Relaxed structures: Pm-3m SrTiO3(110) on P-43m Cu3VSe4(110)

2 cells of SrTiO3(110) on 1 of Cu3VSe4(110), with [1-10] along [001]; the film is strained by +0.5% and +0.5% in the plane and −0.2% along its normal. The learned potential PET-MAD placed the film on the substrate, for up to three pairs of terminations. DFT then relaxed up to 6 Å on each side of the interface, with the rest of the substrate held and the rest of the film rigid, and the same atoms of each slab alone.

The interface (18 Cu, 42 O, 24 Se, 14 Sr, 14 Ti and 6 V atoms), relaxed in r2SCAN+rVV10:
118
Lattice="5.5464 0 0 0 7.8438 0 0 0 57.6" pbc="T T F"
Se 4.11 0.018 7.027
Cu 3.091 2.006 7.489
Cu 5.542 0.001 8.935
Se 1.463 5.954 8.885
Se 1.378 1.976 9.011
V 2.76 7.822 8.963
Cu 2.793 1.952 10.931
Cu 2.732 5.874 10.9
Se 4.127 7.818 10.871
Se 4.128 3.928 10.965
Se 1.415 2.002 12.882
Cu 0 3.922 12.882
V 2.773 3.922 12.882
Se 1.415 5.842 12.882
Cu 2.773 1.961 14.843
Se 4.131 3.922 14.802
Cu 2.773 5.883 14.843
Se 4.131 0 14.883
Cu 0 0 16.804
V 2.773 0 16.804
Se 1.415 1.92 16.804
Se 1.415 5.923 16.804
Se 4.131 0 18.724
Cu 2.773 1.961 18.765
Se 4.131 3.922 18.805
Cu 2.773 5.883 18.765
Se 1.415 2.002 20.726
Cu 0 3.922 20.726
V 2.773 3.922 20.726
Se 1.415 5.842 20.726
Se 4.131 3.922 22.646
Se 4.131 0 22.727
Cu 2.773 1.961 22.686
Cu 2.773 5.883 22.686
Cu 0 0 24.647
V 2.773 0 24.647
Se 1.415 1.92 24.647
Se 1.415 5.923 24.647
Se 4.131 0.003 26.565
Cu 2.728 1.941 26.647
Se 4.137 3.876 26.625
Cu 2.826 5.857 26.551
Se 1.359 5.839 28.425
Cu 0.013 3.87 28.536
V 2.777 3.957 28.544
Se 1.524 2.042 28.696
Cu 2.49 5.804 30.446
Se 4.137 4.113 30.459
O 1.711 6.835 31.839
O 1.498 3.069 32.037
Sr 0.352 1.066 32.864
O 3.292 1.074 32.912
Ti 2.92 3.025 33.033
Sr 0.314 4.984 33.034
Ti 2.992 6.967 33.143
O 3.199 5.006 33.262
O 4.79 2.978 34.2
O 4.76 7.009 34.157
O 1.9 7.096 34.548
O 1.97 2.938 34.619
Ti 0.303 3.002 35.72
O 0.382 5.013 35.693
O 0.31 1.067 35.847
Sr 3.12 1.1 35.828
Sr 3.059 4.96 35.825
Ti 0.287 6.961 35.762
O 4.444 3.071 37.063
O 4.429 6.926 37.051
O 1.674 3.051 37.219
O 1.666 6.944 37.187
Sr 0.312 1.075 38.511
O 3.086 1.075 38.511
Ti 3.086 3.036 38.511
Sr 0.312 4.997 38.511
O 3.086 4.997 38.511
Ti 3.086 6.958 38.511
O 1.699 3.036 39.888
O 4.472 3.036 39.888
O 1.699 6.958 39.888
O 4.472 6.958 39.888
O 0.312 1.075 41.265
Sr 3.086 1.075 41.265
Ti 0.312 3.036 41.265
O 0.312 4.997 41.265
Sr 3.086 4.997 41.265
Ti 0.312 6.958 41.265
O 1.699 3.036 42.642
O 4.472 3.036 42.642
O 1.699 6.958 42.642
O 4.472 6.958 42.642
Sr 0.312 1.075 44.019
O 3.086 1.075 44.019
Ti 3.086 3.036 44.019
Sr 0.312 4.997 44.019
O 3.086 4.997 44.019
Ti 3.086 6.958 44.019
O 1.699 3.036 45.396
O 4.472 3.036 45.396
O 1.699 6.958 45.396
O 4.472 6.958 45.396
Sr 3.054 1.074 46.738
Sr 3.054 4.996 46.738
O 0.327 1.076 46.773
Ti 0.25 3.034 46.783
O 0.327 4.998 46.773
Ti 0.25 6.957 46.783
O 1.881 3.035 47.998
O 1.881 6.957 47.998
O 4.666 3.037 48.275
O 4.666 6.959 48.275
Sr 0.237 1.077 49.504
Ti 2.812 3.038 49.544
Sr 0.237 4.999 49.504
Ti 2.812 6.96 49.544
O 3.242 1.076 49.654
O 3.242 4.998 49.654
O 1.413 3.035 50.579
O 1.413 6.957 50.579

The strained slab of Pm-3m SrTiO3(110) alone (42 O, 14 Sr and 14 Ti atoms), relaxed in r2SCAN+rVV10:
70
Lattice="5.5464 0 0 0 7.8438 0 0 0 32" pbc="T T F"
O 1.461 3.054 6.705
O 1.461 6.976 6.705
O 3.266 1.093 7.647
O 3.266 5.015 7.647
Sr 0.279 1.093 7.742
Ti 2.857 3.054 7.746
Sr 0.279 5.015 7.742
Ti 2.857 6.976 7.746
O 4.713 3.054 8.952
O 4.713 6.976 8.952
O 1.925 3.054 9.298
O 1.925 6.976 9.298
O 0.349 1.093 10.48
Sr 3.074 1.094 10.528
Ti 0.265 3.056 10.47
O 0.349 5.015 10.48
Sr 3.074 5.016 10.528
Ti 0.265 6.978 10.47
O 4.438 3.054 11.795
O 4.438 6.976 11.795
O 1.669 3.054 11.923
O 1.669 6.976 11.923
Sr 0.298 1.093 13.236
O 3.071 1.093 13.236
Ti 3.071 3.054 13.236
Sr 0.298 5.015 13.236
O 3.071 5.015 13.236
Ti 3.071 6.976 13.236
O 1.684 3.054 14.613
O 4.458 3.054 14.613
O 1.684 6.976 14.613
O 4.458 6.976 14.613
O 0.298 1.093 15.99
Sr 3.071 1.093 15.99
Ti 0.298 3.054 15.99
O 0.298 5.015 15.99
Sr 3.071 5.015 15.99
Ti 0.298 6.976 15.99
O 1.684 3.054 17.367
O 4.458 3.054 17.367
O 1.684 6.976 17.367
O 4.458 6.976 17.367
Sr 0.298 1.093 18.744
O 3.071 1.093 18.744
Ti 3.071 3.054 18.744
Sr 0.298 5.015 18.744
O 3.071 5.015 18.744
Ti 3.071 6.976 18.744
O 1.684 3.054 20.12
O 4.458 3.054 20.12
O 1.684 6.976 20.12
O 4.458 6.976 20.12
O 0.312 1.094 21.497
Sr 3.04 1.092 21.463
Ti 0.235 3.053 21.508
O 0.312 5.016 21.497
Sr 3.04 5.014 21.463
Ti 0.235 6.975 21.508
O 1.866 3.054 22.723
O 1.866 6.975 22.723
O 4.651 3.055 23
O 4.651 6.977 23
Sr 0.223 1.095 24.229
Sr 0.223 5.017 24.229
Ti 2.798 3.057 24.269
Ti 2.798 6.979 24.269
O 3.227 1.094 24.379
O 3.227 5.016 24.379
O 1.398 3.054 25.304
O 1.398 6.975 25.304
